Relaxed point defects in Nb2CO7 (P-1)

Each is one defect in a periodic cell, named by the atoms that it adds and removes. Nearby atoms may have rearranged, and its site needn't be the most stable one. Unless it was free, the lattice is the bulk crystal's, which may come from another functional.

One interstitial C atom (C9Nb16O56, charge +5, atomic moments summing to 0.9 μB), loosely relaxed in r2SCAN:
81
Lattice="5.8107 -8.3369 0.2018 -7.7791 -0.2078 7.8799 -7.7933 0.1559 -7.8936" pbc="T T T"
O -5.894 -2.937 -7.486
O -4.056 -5.066 -7.409
O -7.604 -1.179 -5.954
O -2.971 -7.558 -5.691
C -8.747 -0.58 -5.594
O -2.964 -3.185 -4.312
O -5.799 -3.14 -4.288
O -4.814 -0.711 -4.178
O -1.898 -5.155 -4.135
C -2.969 -4.429 -4.088
O -8.768 -0.66 -4.102
C -6.857 -3.781 -3.899
O -0.991 -7.543 -3.777
O -4.039 -5.1 -3.81
Nb -6.704 -1.314 -3.849
O -7.899 -3.045 -3.741
O -4.891 -7.555 -3.61
O -6.844 -5.015 -3.598
Nb -6.843 -6.958 -3.533
Nb 0.928 -6.921 -3.519
Nb -2.942 -6.834 -3.486
O -3.087 -1.603 -2.09
O -10.733 -1.561 -2.043
O -6.677 -1.276 -2.04
O -6.889 -7.111 -1.738
O 0.888 -7.107 -1.727
O -2.822 -6.798 -1.704
O -0.116 -3.162 -0.395
O -0.982 -0.687 -0.431
Nb -2.902 -1.348 -0.304
O -7.914 -3.157 -0.232
O -8.764 -0.733 -0.191
C -6.845 -3.871 -0.13
O -5.747 -3.189 -0.147
O -6.869 -5.13 0.016
Nb -6.788 -1.384 0
Nb -10.68 -1.342 0.011
O -4.903 -7.608 0.146
O 2.902 -7.6 0.12
O 0.91 -5.094 0.13
C 0.887 -3.825 0.057
O -10.763 -3.317 0.127
O -12.591 -0.838 0.125
O -4.773 -0.834 0.144
O -8.767 -7.668 0.275
O -0.946 -7.651 0.288
O -2.918 -3.214 0.285
Nb -6.834 -7.043 0.429
Nb -2.926 -7.003 0.373
Nb 0.979 -7.027 0.433
O -4.007 -5.188 0.367
O -1.84 -5.184 0.44
C -10.76 -4.553 0.428
C -2.922 -4.493 0.363
O -9.68 -5.244 0.609
O -6.979 -1.524 1.914
O -10.453 -1.343 1.909
O -2.158 -1.234 1.933
O -3.001 -7.195 2.222
O -6.761 -6.893 2.226
O 1.028 -6.947 2.234
O -2.995 -3.344 3.509
O -4.823 -0.916 3.713
O -1.861 -5.265 3.835
C -2.956 -4.598 3.805
O -5.83 -3.309 3.819
Nb -6.86 -1.479 3.795
Nb -10.672 -1.427 3.779
O -4.025 -5.273 4.037
O -0.973 -7.733 4.14
C -6.905 -3.948 4.119
Nb -3.036 -1.472 4.059
O -8.779 -0.824 4.1
Nb -2.935 -7.071 4.153
O -7.973 -3.224 4.157
O -4.9 -7.704 4.263
O -6.91 -5.183 4.415
O -6.499 -1.534 5.831
O -2.816 -6.801 6.119
Nb -6.787 -1.554 7.612
Nb -2.921 -7.161 7.907

One interstitial C atom (C9Nb16O56, charge +3, atomic moments summing to 0.9 μB), loosely relaxed in r2SCAN:
81
Lattice="5.8107 -8.3369 0.2018 -7.7791 -0.2078 7.8799 -7.7933 0.1559 -7.8936" pbc="T T T"
O -5.886 -2.937 -7.473
O -4.059 -5.055 -7.432
O -7.59 -1.148 -5.956
O -2.957 -7.504 -5.682
C -8.765 -0.526 -5.634
O -2.964 -3.184 -4.29
O -5.815 -3.129 -4.315
O -4.835 -0.7 -4.16
O -1.896 -5.143 -4.126
C -2.969 -4.425 -4.076
O -8.777 -0.627 -4.106
C -6.865 -3.773 -3.911
Nb -6.722 -1.293 -3.893
O -4.041 -5.093 -3.801
O -0.977 -7.534 -3.749
O -7.912 -3.05 -3.747
O -4.905 -7.541 -3.634
O -6.842 -5.008 -3.61
Nb -6.833 -6.964 -3.534
Nb 0.925 -6.931 -3.519
Nb -2.942 -6.839 -3.517
O -3.032 -1.559 -2.061
O -10.712 -1.529 -2.095
O -6.695 -1.286 -2.06
O -6.875 -7.073 -1.735
O 0.915 -7.065 -1.717
O -2.846 -6.826 -1.727
O -0.107 -3.16 -0.396
O -0.974 -0.682 -0.395
O -7.917 -3.163 -0.227
Nb -2.881 -1.344 -0.237
O -8.759 -0.744 -0.167
C -6.847 -3.874 -0.115
O -5.748 -3.198 -0.146
O -10.751 -3.342 0.017
Nb -10.668 -1.357 0.022
Nb -6.79 -1.374 -0.047
O -4.899 -7.62 0.148
O -6.869 -5.129 0.053
C 0.892 -3.818 0.069
O -12.613 -0.823 0.114
O -4.78 -0.825 0.13
O 2.896 -7.598 0.154
O 0.918 -5.085 0.162
O -2.937 -3.243 0.225
O -8.75 -7.65 0.253
O -0.941 -7.645 0.265
O -4.017 -5.211 0.332
C -2.934 -4.515 0.323
Nb -6.827 -7.062 0.427
Nb -2.924 -7.024 0.394
Nb 0.973 -7.03 0.433
O -1.847 -5.195 0.412
C -10.755 -4.558 0.385
O -9.679 -5.236 0.614
O -6.952 -1.527 1.9
O -10.517 -1.402 1.888
O -2.146 -1.286 1.928
O -2.983 -7.162 2.232
O -6.76 -6.902 2.231
O 1 -6.94 2.235
O -3.006 -3.375 3.51
O -4.824 -0.904 3.704
C -2.967 -4.614 3.845
O -5.818 -3.312 3.823
Nb -6.852 -1.469 3.775
Nb -10.671 -1.427 3.83
O -1.868 -5.272 3.91
Nb -3.018 -1.474 4.007
O -4.032 -5.294 4.079
C -6.897 -3.949 4.108
O -7.966 -3.228 4.131
O -8.768 -0.825 4.053
O -0.959 -7.732 4.151
Nb -2.923 -7.087 4.233
O -4.901 -7.711 4.258
O -6.91 -5.186 4.4
O -6.541 -1.535 5.837
O -2.843 -6.884 6.168
Nb -6.787 -1.535 7.633
Nb -2.919 -7.177 8.027

O in place of one Nb atom (C8Nb15O57, charge +1), loosely relaxed in r2SCAN:
80
Lattice="5.8107 -8.3369 0.2018 -7.7791 -0.2078 7.8799 -7.7933 0.1559 -7.8936" pbc="T T T"
O -4.094 -4.924 -7.509
Nb -3.047 -6.764 -7.445
O -6.66 -1.24 -6.051
O -2.779 -6.719 -5.65
O -7.836 -3.128 -4.177
Nb -6.744 -1.292 -4.242
O -8.712 -0.652 -4.12
O -5.679 -3.1 -3.987
C -6.763 -3.8 -3.939
O -2.83 -3.167 -3.942
O -4.784 -0.675 -3.944
O -4.861 -7.509 -3.762
O -0.883 -7.521 -3.727
O -3.934 -5.101 -3.69
C -2.846 -4.418 -3.699
O -6.769 -5.034 -3.645
Nb -2.882 -6.927 -3.491
O -1.775 -5.093 -3.482
Nb 1 -6.963 -3.364
Nb -6.782 -6.996 -3.336
O -6.924 -1.449 -2.083
O -10.558 -1.211 -2.098
O -2.828 -1.207 -2.084
O -2.93 -7.015 -1.691
O -6.677 -6.963 -1.591
O 1.033 -6.765 -1.618
O 1.854 -3.363 -0.376
O -5.806 -3.343 -0.268
O -2.925 -3.273 -0.284
O -10.805 -3.244 -0.266
Nb -6.873 -1.453 -0.267
Nb -2.907 -1.298 -0.276
Nb -10.869 -1.194 -0.274
O -12.735 -1.062 -0.261
O -9.772 -5.222 -0.126
O -4.85 -0.832 -0.133
C -10.82 -4.473 -0.005
C -2.944 -4.509 0.026
O -8.748 -0.837 0.018
O -1.008 -0.683 0.022
O -8.809 -7.609 0.113
C 0.823 -3.935 0.119
O -0.989 -7.702 0.195
O -4.028 -5.174 0.165
O -1.881 -5.208 0.179
C -6.824 -3.981 0.201
O -0.206 -3.165 0.23
O -7.904 -3.311 0.287
O -4.848 -7.641 0.393
O 2.813 -7.575 0.361
Nb -2.981 -7.083 0.458
O 0.818 -5.137 0.531
Nb 0.863 -7.112 0.57
O -6.606 -5.211 0.562
O -7.812 -7.158 1.196
O -7.863 -5.923 1.419
O -10.77 -1.534 1.829
O -6.62 -1.451 1.878
O -2.944 -1.533 1.867
O 0.852 -7.163 2.337
O -2.819 -6.952 2.268
O -7.829 -3.362 3.569
Nb -10.639 -1.437 3.639
Nb -6.733 -1.489 3.68
Nb -2.847 -1.412 3.682
O -8.738 -0.856 3.747
C -6.766 -4.03 3.801
O -6.758 -5.322 3.862
O -4.912 -7.668 4.025
O -2.818 -3.36 3.98
O -5.699 -3.335 3.953
O -4.774 -0.926 4.026
O -3.932 -5.288 4.232
C -2.837 -4.612 4.215
O -0.932 -7.774 4.338
Nb -2.893 -7.125 4.393
O -1.774 -5.305 4.413
O -7.056 -1.658 5.785
O -3.082 -7.237 6.185
Nb -6.862 -1.63 7.596

O in place of one Nb atom (C8Nb15O57, charge -1), loosely relaxed in r2SCAN:
80
Lattice="5.8107 -8.3369 0.2018 -7.7791 -0.2078 7.8799 -7.7933 0.1559 -7.8936" pbc="T T T"
O -4.028 -4.989 -7.509
Nb -2.951 -6.812 -7.323
O -6.884 -1.292 -6.033
O -2.966 -6.842 -5.548
O -5.77 -3.127 -4.163
Nb -6.838 -1.275 -4.23
O -2.947 -3.198 -4.138
O -4.824 -0.705 -4.061
O -7.928 -3.09 -3.96
C -6.844 -3.781 -3.913
O -8.784 -0.668 -3.911
C -2.945 -4.427 -3.77
O -0.963 -7.549 -3.667
O -4.932 -7.524 -3.638
O -4.026 -5.08 -3.571
O -1.858 -5.089 -3.63
O -6.842 -5.01 -3.581
Nb -6.85 -6.992 -3.53
Nb 0.933 -6.975 -3.511
Nb -2.941 -6.919 -3.323
O -10.775 -1.495 -2.144
O -6.657 -1.405 -2.118
O -2.836 -1.379 -2.095
O -6.982 -7.002 -1.727
O 1.01 -6.958 -1.702
O -2.911 -6.829 -1.589
O -7.828 -3.272 -0.257
Nb -6.795 -1.365 -0.311
Nb -10.577 -1.252 -0.321
Nb -2.864 -1.274 -0.273
O -2.927 -3.323 -0.201
O -8.746 -0.986 -0.2
C -6.758 -3.935 -0.051
O -5.673 -3.244 -0.099
O -0.172 -3.151 -0.096
O -12.677 -0.856 -0.053
O -0.982 -0.689 -0.058
C 0.905 -3.86 -0.036
O -10.718 -3.275 -0.048
O -4.759 -0.827 -0.028
O -5.002 -7.626 0.122
O 2.892 -7.579 0.239
O -6.759 -5.175 0.217
O 0.877 -5.098 0.221
C -10.724 -4.503 0.23
O -8.786 -7.659 0.266
O -0.871 -7.703 0.25
Nb -6.836 -7.145 0.436
Nb 0.896 -7.085 0.443
O -9.643 -5.205 0.36
C -2.958 -4.418 0.42
O -1.892 -5.083 0.685
O -4.07 -4.973 0.784
O -3.07 -6.582 0.925
O -6.812 -1.553 1.828
O -10.656 -1.41 1.831
O -2.805 -1.488 1.871
O -2.992 -7.16 1.969
O -6.827 -7.014 2.265
O 0.982 -6.947 2.269
Nb -6.802 -1.467 3.63
Nb -10.7 -1.443 3.634
O -2.934 -3.417 3.69
Nb -2.887 -1.39 3.698
O -7.915 -3.274 3.831
O -4.835 -0.876 3.795
O -8.773 -0.805 3.803
C -2.936 -4.656 3.899
O -5.748 -3.296 3.922
O -4.015 -5.361 4.011
O -1.857 -5.365 3.991
C -6.844 -3.961 4.011
O -0.998 -7.729 4.095
O -4.888 -7.703 4.171
O -6.862 -5.199 4.301
Nb -2.937 -7.132 4.478
O -6.866 -1.5 5.765
O -2.913 -7.02 6.23
Nb -6.806 -1.538 7.579
O -5.787 -3.41 7.657

O in place of one Nb atom (C8Nb15O57, charge -5), loosely relaxed in r2SCAN:
80
Lattice="5.8107 -8.3369 0.2018 -7.7791 -0.2078 7.8799 -7.7933 0.1559 -7.8936" pbc="T T T"
Nb -2.901 -6.891 -7.477
O -3.934 -4.985 -7.465
O -6.641 -1.122 -6.03
O -2.761 -6.778 -5.644
O -6.955 -5.02 -4.405
O -7.961 -3.034 -4.365
C -6.903 -3.769 -4.315
O -5.794 -3.118 -4.228
Nb -6.822 -1.239 -4.226
O -8.81 -0.645 -4.167
O -2.951 -3.181 -4.041
O -4.929 -7.49 -3.874
C -2.953 -4.418 -3.766
O -4.851 -0.727 -3.84
O -4.039 -5.101 -3.701
Nb -6.88 -6.9 -3.639
Nb 0.901 -6.865 -3.609
O -1.874 -5.089 -3.573
O -1.02 -7.575 -3.532
Nb -2.966 -6.945 -3.542
O -6.953 -1.631 -2.134
O -2.745 -1.357 -2.082
O -10.521 -1.335 -2.135
O -6.691 -6.224 -2.033
O -3.043 -7.002 -1.736
O 1.01 -6.81 -1.647
Nb -6.811 -1.522 -0.308
Nb -2.905 -1.373 -0.251
Nb -10.811 -1.224 -0.289
O -12.671 -1.136 -0.345
O -4.814 -0.853 -0.272
O -2.833 -3.364 -0.239
O -10.635 -3.305 -0.168
O -8.972 -7.794 -0.144
O -9.588 -5.285 -0.008
C -2.867 -4.621 0.027
O -8.717 -0.898 0.034
O -0.97 -7.763 0.065
O -1.788 -5.319 0.052
C -10.638 -4.545 0.083
C 0.951 -3.922 0.083
O -5.634 -3.165 0.052
O -4.797 -7.699 0.244
O -3.952 -5.249 0.233
O -1.084 -0.834 0.176
O 2.873 -7.639 0.297
Nb 0.927 -7.115 0.285
O -0.052 -3.142 0.327
Nb -2.916 -7.167 0.416
O -7.759 -3.222 0.39
O 0.941 -5.12 0.538
C -6.599 -3.764 0.761
O -7.132 -6.939 1.162
O -6.417 -4.539 1.672
O -3.116 -1.569 1.9
O -10.849 -1.503 1.865
O -6.629 -1.327 1.921
O 0.821 -7.26 2.135
O -2.785 -6.962 2.234
O -7.011 -6.998 2.438
O -7.899 -3.244 3.696
Nb -10.746 -1.388 3.679
Nb -6.814 -1.411 3.706
Nb -2.962 -1.36 3.718
O -8.807 -0.814 3.73
O -2.955 -3.359 3.873
C -6.843 -3.896 4.033
O -5.756 -3.2 4.036
O -4.933 -7.693 4.09
O -4.043 -5.293 4.077
C -2.962 -4.597 4.121
O -4.849 -0.836 4.123
O -1.011 -7.707 4.337
Nb -2.985 -7.117 4.361
O -1.895 -5.26 4.395
O -6.867 -5.079 4.476
O -7.176 -1.697 5.782
O -3.177 -7.127 6.157
O -5.852 -3.611 7.347
Nb -6.828 -1.548 7.564

O in place of one Nb atom (C8Nb15O57, charge +2, atomic moments summing to 2.5 μB), loosely relaxed in r2SCAN:
80
Lattice="5.8107 -8.3369 0.2018 -7.7791 -0.2078 7.8799 -7.7933 0.1559 -7.8936" pbc="T T T"
O -4.072 -4.912 -7.513
Nb -3.028 -6.728 -7.422
O -6.668 -1.182 -6.052
O -2.762 -6.712 -5.63
O -7.791 -3.149 -4.255
Nb -6.739 -1.291 -4.252
O -5.632 -3.089 -4.072
O -8.735 -0.662 -4.053
C -6.704 -3.798 -4.037
O -4.787 -0.668 -3.927
O -4.896 -7.483 -3.82
O -6.69 -5.048 -3.762
O -0.891 -7.535 -3.663
O -3.898 -5.086 -3.666
O -2.771 -3.151 -3.749
Nb -6.786 -7.007 -3.571
C -2.803 -4.416 -3.602
Nb -2.88 -6.925 -3.467
Nb 1.017 -6.968 -3.389
O -1.746 -5.115 -3.391
O -6.883 -1.527 -2.097
O -2.826 -1.112 -2.066
O -10.607 -1.083 -2.032
O -3.031 -6.98 -1.668
O -6.949 -6.888 -1.668
O 1.079 -6.746 -1.639
O -2.947 -3.225 -0.411
O -10.779 -3.252 -0.333
Nb -6.852 -1.484 -0.298
Nb -2.907 -1.216 -0.257
O -12.703 -1.083 -0.335
O -9.757 -5.234 -0.163
O -5.735 -3.365 -0.23
O 1.826 -3.328 -0.239
O -4.858 -0.812 -0.139
C -10.798 -4.476 -0.041
C -2.981 -4.403 0.006
Nb -10.896 -1.234 -0.04
O -8.765 -0.881 -0.049
O -1.018 -0.647 0.037
O -1.011 -7.72 0.097
O -8.783 -7.617 0.088
O -1.979 -5.18 0.175
C -6.769 -4.002 0.207
C 0.755 -3.903 0.153
O -0.277 -3.136 0.23
O -4.045 -5.074 0.299
O -7.845 -3.332 0.304
O 2.793 -7.536 0.425
Nb -3.011 -7.174 0.48
Nb 0.823 -7.107 0.49
O -6.573 -5.255 0.515
O 0.712 -5.135 0.492
O -4.852 -7.68 0.588
O -7.795 -7.18 1.167
O -7.817 -5.932 1.371
O -10.823 -1.706 1.902
O -2.943 -1.611 1.858
O -6.625 -1.417 1.874
O 0.698 -7.151 2.29
O -2.701 -6.969 2.256
O -7.826 -3.383 3.549
Nb -6.738 -1.524 3.667
Nb -10.625 -1.444 3.728
Nb -2.842 -1.444 3.658
O -8.744 -0.863 3.731
O -6.746 -5.342 3.811
C -6.757 -4.052 3.762
O -5.688 -3.354 3.903
O -4.895 -7.67 3.999
O -4.754 -0.943 4.007
O -2.777 -3.349 4.09
O -3.902 -5.284 4.236
C -2.802 -4.619 4.256
O -0.895 -7.798 4.374
Nb -2.885 -7.127 4.398
O -1.741 -5.319 4.43
O -7.066 -1.688 5.783
O -3.078 -7.258 6.177
Nb -6.893 -1.625 7.577

O in place of one Nb atom (C8Nb15O57, charge -2, atomic moments summing to 0.9 μB), loosely relaxed in r2SCAN:
80
Lattice="5.8107 -8.3369 0.2018 -7.7791 -0.2078 7.8799 -7.7933 0.1559 -7.8936" pbc="T T T"
Nb -2.946 -6.819 -7.345
O -6.784 -1.263 -6.056
O -2.835 -6.716 -5.572
Nb -6.82 -1.269 -4.253
O -5.758 -3.121 -4.152
O -7.926 -3.109 -4.128
O -8.775 -0.654 -4.062
C -6.843 -3.789 -4.003
O -2.914 -3.202 -3.994
O -4.816 -0.72 -3.975
O -4.925 -7.503 -3.774
O -6.85 -5.024 -3.699
O -0.954 -7.56 -3.602
Nb -6.835 -7.004 -3.566
Nb 0.951 -6.979 -3.557
C -2.925 -4.43 -3.633
O -4.017 -5.091 -3.535
O -1.846 -5.083 -3.415
Nb -2.945 -6.936 -3.317
O -6.889 -1.469 -2.151
O -10.645 -1.286 -2.124
O -2.738 -1.28 -2.129
O -6.891 -6.941 -1.752
O 1.11 -6.886 -1.749
O -3.05 -7.041 -1.589
O -5.687 -3.267 -0.465
O -10.706 -3.311 -0.291
Nb -6.812 -1.405 -0.336
Nb -10.572 -1.251 -0.296
Nb -2.857 -1.306 -0.303
O -2.932 -3.285 -0.208
O 1.963 -3.25 -0.228
O -12.701 -0.878 -0.169
O -4.755 -0.853 -0.169
C -10.71 -4.529 0.026
C -6.677 -3.944 -0.015
C 0.871 -3.881 0.007
O -0.192 -3.152 -0.017
O -8.741 -1.037 -0.046
O -0.982 -0.712 0.023
O -0.866 -7.726 0.086
O -9.632 -5.249 0.079
O -8.797 -7.682 0.161
O -7.754 -3.279 0.179
O -5.019 -7.675 0.292
O 2.89 -7.591 0.311
O -11.787 -5.202 0.279
O -6.587 -5.187 0.252
O 0.819 -5.117 0.286
Nb -6.84 -7.159 0.403
Nb 0.881 -7.118 0.392
O -2.228 -5.182 0.568
C -3.14 -4.209 0.699
O -3.175 -6.466 1.176
O -4.031 -4.218 1.531
O -10.784 -1.596 1.822
O -6.612 -1.464 1.812
O -2.892 -1.529 1.871
O -2.572 -7.195 1.952
O -6.966 -7.089 2.233
O 0.87 -7.053 2.228
O -7.894 -3.299 3.616
Nb -10.696 -1.461 3.621
Nb -6.782 -1.469 3.602
Nb -2.888 -1.401 3.681
O -8.768 -0.823 3.667
O -1.909 -5.377 3.916
C -6.834 -3.973 3.89
O -5.748 -3.291 3.928
O -4.827 -0.892 3.901
O -4.88 -7.691 3.987
O -2.925 -3.378 3.967
O -6.862 -5.217 4.146
C -2.962 -4.633 4.068
O -0.992 -7.744 4.165
Nb -2.948 -7.153 4.428
O -4.018 -5.305 4.362
O -6.975 -1.589 5.735
O -2.961 -7.185 6.186
Nb -6.819 -1.567 7.548

O in place of one Nb atom (C8Nb15O57, charge -4, atomic moments summing to 0.8 μB), loosely relaxed in r2SCAN:
80
Lattice="5.8107 -8.3369 0.2018 -7.7791 -0.2078 7.8799 -7.7933 0.1559 -7.8936" pbc="T T T"
Nb -2.905 -6.873 -7.471
O -6.633 -1.144 -6.031
O -2.774 -6.766 -5.641
O -7.954 -3.064 -4.352
O -6.933 -5.048 -4.289
C -6.893 -3.786 -4.266
O -5.792 -3.124 -4.198
Nb -6.822 -1.259 -4.238
O -8.806 -0.647 -4.18
O -2.947 -3.182 -4.013
O -4.941 -7.482 -3.844
O -4.85 -0.729 -3.839
O -4.045 -5.1 -3.673
C -2.956 -4.42 -3.742
O -1.002 -7.571 -3.574
O -1.879 -5.095 -3.556
Nb -6.88 -6.909 -3.522
Nb -2.98 -6.945 -3.538
Nb 0.896 -6.912 -3.547
O -6.962 -1.609 -2.139
O -10.516 -1.305 -2.132
O -2.755 -1.329 -2.088
O -6.709 -6.365 -1.884
O -3.019 -7.028 -1.739
O 0.999 -6.817 -1.71
Nb -6.813 -1.507 -0.316
Nb -2.908 -1.363 -0.263
Nb -10.8 -1.215 -0.294
O -12.672 -1.129 -0.34
O -4.82 -0.819 -0.277
O -10.616 -3.294 -0.19
O -2.836 -3.347 -0.247
O -8.948 -7.786 -0.069
O -9.583 -5.287 -0.047
C -2.875 -4.608 0.005
O -5.625 -3.149 0.032
O -8.708 -0.875 0.038
O -0.966 -7.738 0.067
O -1.799 -5.306 0.052
C -10.625 -4.534 0.06
C 0.949 -3.923 0.059
O -3.964 -5.242 0.181
O -1.089 -0.818 0.155
O -4.805 -7.686 0.279
O 2.859 -7.611 0.295
O -0.044 -3.143 0.336
Nb -2.927 -7.145 0.426
Nb 0.918 -7.12 0.376
O -11.699 -5.172 0.412
O -7.755 -3.217 0.385
O 0.948 -5.136 0.493
C -6.589 -3.767 0.724
O -7.131 -6.874 1.099
O -6.401 -4.573 1.606
O -10.854 -1.517 1.864
O -3.129 -1.546 1.896
O -6.625 -1.314 1.916
O 0.822 -7.273 2.172
O -2.778 -6.942 2.243
O -7.064 -7.058 2.366
O -7.898 -3.257 3.674
Nb -10.739 -1.399 3.666
Nb -6.814 -1.412 3.7
Nb -2.965 -1.362 3.713
O -8.814 -0.807 3.721
O -2.936 -3.352 3.884
O -4.96 -7.67 4.047
C -6.836 -3.914 3.978
O -5.756 -3.21 4.004
O -4.033 -5.284 4.097
C -2.951 -4.59 4.14
O -4.852 -0.844 4.134
O -1.015 -7.701 4.346
Nb -2.986 -7.108 4.367
O -1.887 -5.256 4.417
O -6.854 -5.122 4.359
O -7.181 -1.672 5.78
O -3.188 -7.154 6.158
O -5.864 -3.623 7.305
Nb -6.826 -1.552 7.563

O in place of one C atom (C7Nb16O57, charge +2, atomic moments summing to 1.7 μB), loosely relaxed in r2SCAN:
80
Lattice="5.8107 -8.3369 0.2018 -7.7791 -0.2078 7.8799 -7.7933 0.1559 -7.8936" pbc="T T T"
Nb -2.947 -6.806 -7.443
O -6.812 -1.304 -6.06
O -3.073 -6.893 -5.654
Nb -6.814 -1.308 -4.258
O -2.926 -3.23 -4.218
O -5.739 -3.122 -4.055
O -8.817 -0.707 -4.07
O -7.907 -3.106 -4.027
O -4.814 -0.726 -3.961
C -2.922 -4.455 -3.862
C -6.826 -3.794 -3.922
O -0.974 -7.574 -3.787
O -1.838 -5.147 -3.791
Nb -10.691 -1.276 -3.762
O -6.836 -5.042 -3.672
O -4.924 -7.552 -3.617
O -3.999 -5.112 -3.616
Nb -6.856 -6.995 -3.511
Nb 0.918 -6.964 -3.496
Nb -2.933 -6.945 -3.518
O -2.872 -1.724 -2.074
O -6.842 -1.32 -2.1
O -10.649 -1.511 -1.963
O -2.88 -7.05 -1.72
O -6.905 -6.971 -1.702
O 0.821 -6.896 -1.69
O -2.961 -4.508 -0.427
Nb -6.813 -1.362 -0.304
Nb -2.917 -1.188 -0.345
O -7.866 -3.194 -0.152
O 1.963 -3.188 -0.152
O -4.053 -5.243 -0.106
O -5.696 -3.169 -0.133
O -0.208 -3.11 -0.115
O -12.617 -0.819 -0.069
O -4.823 -0.764 -0.109
O -1.026 -0.705 -0.089
O -1.872 -5.21 -0.022
C -6.776 -3.858 -0.006
C 0.858 -3.817 0.013
O -10.714 -3.279 -0.033
Nb -10.713 -1.319 0.021
O -8.797 -0.761 -0.022
O 2.853 -7.537 0.067
O -4.929 -7.592 0.223
O -11.805 -5.212 0.242
C -10.718 -4.528 0.201
O -8.767 -7.652 0.269
O -0.987 -7.613 0.305
O -6.774 -5.097 0.295
O 0.824 -5.051 0.342
Nb -6.875 -7.052 0.437
Nb -2.957 -7.028 0.42
Nb 0.906 -7.008 0.437
O -9.634 -5.199 0.372
O -2.962 -2.62 1.189
O -6.796 -1.482 1.831
O -10.703 -1.453 1.923
O -2.911 -1.476 1.872
O -6.796 -7.066 2.245
O 1.054 -7.051 2.232
O -3.028 -6.923 2.22
Nb -6.8 -1.482 3.629
O -2.928 -3.36 3.757
O -5.739 -3.3 3.821
Nb -10.687 -1.458 3.802
O -7.906 -3.275 3.874
O -4.797 -0.914 3.872
O -8.791 -0.848 3.867
C -2.925 -4.615 4.04
C -6.827 -3.969 3.965
O -0.958 -7.736 4.097
O -1.84 -5.295 4.093
O -6.833 -5.217 4.213
O -4.919 -7.74 4.316
O -4.004 -5.273 4.25
Nb -2.924 -7.105 4.387
O -6.806 -1.501 5.779
O -2.837 -7.086 6.184
Nb -6.825 -1.537 7.573

O in place of one C atom (C7Nb16O57, charge -2), loosely relaxed in r2SCAN:
80
Lattice="5.8107 -8.3369 0.2018 -7.7791 -0.2078 7.8799 -7.7933 0.1559 -7.8936" pbc="T T T"
Nb -3.029 -6.808 -7.424
O -6.856 -1.367 -6.035
O -3.083 -6.801 -5.604
O -2.976 -3.235 -4.181
Nb -6.869 -1.294 -4.233
O -5.801 -3.131 -4.022
O -8.829 -0.676 -4.01
O -4.886 -0.717 -4.005
O -7.965 -3.094 -3.942
O -1.021 -7.556 -3.832
C -2.969 -4.447 -3.787
C -6.888 -3.789 -3.83
O -1.887 -5.135 -3.713
O -4.975 -7.519 -3.58
Nb -6.917 -7.012 -3.518
Nb -2.98 -6.952 -3.467
Nb 0.871 -6.996 -3.457
O -4.042 -5.103 -3.524
O -6.899 -5.013 -3.496
O -10.773 -1.451 -2.095
O -2.947 -1.515 -2.09
O -6.835 -1.276 -2.097
O -7.049 -7.009 -1.714
O -2.789 -7.038 -1.679
O 0.673 -7.004 -1.655
O -3.056 -4.126 -0.643
O -7.821 -3.313 -0.3
Nb -6.814 -1.453 -0.293
Nb -10.666 -1.271 -0.285
Nb -2.975 -1.184 -0.286
O -5.649 -3.223 -0.239
C -6.71 -3.934 -0.124
C 1.116 -3.803 -0.097
O -0.024 -3.199 -0.148
O -8.806 -0.793 -0.108
O -4.91 -0.697 -0.081
O -1.02 -0.684 -0.08
O -10.515 -3.241 -0.019
O -12.643 -0.778 -0.033
O -3.677 -5.155 0.089
O -11.711 -5.114 0.143
O 1.303 -5.023 0.148
O -4.942 -7.556 0.159
O 2.826 -7.459 0.175
O -6.669 -5.156 0.206
C -10.589 -4.496 0.182
O -2.933 -3.06 0.291
O -8.785 -7.655 0.357
O -1.116 -5.785 0.39
O -9.569 -5.239 0.417
Nb -6.83 -7.105 0.474
Nb -2.739 -6.884 0.476
Nb 0.578 -6.884 0.487
O -1.064 -8.011 0.773
O -6.871 -1.842 1.885
O -10.762 -1.406 1.883
O -2.929 -1.248 1.883
O -6.81 -6.964 2.298
O -3.164 -6.972 2.269
O 0.98 -6.85 2.281
O -2.978 -3.378 3.681
Nb -6.865 -1.501 3.654
Nb -10.741 -1.45 3.697
Nb -2.953 -1.401 3.669
O -8.832 -0.86 3.844
O -4.889 -0.887 3.82
O -1.025 -7.75 4.004
C -2.969 -4.612 4.016
O -1.885 -5.296 4.067
O -7.951 -3.302 4.056
O -5.783 -3.293 4.067
C -6.864 -3.972 4.183
O -4.978 -7.722 4.336
O -4.04 -5.266 4.28
Nb -2.975 -7.119 4.357
O -6.858 -5.222 4.425
O -6.859 -1.405 5.783
O -2.819 -7.074 6.164
O -5.646 -3.23 7.592
Nb -6.832 -1.494 7.586
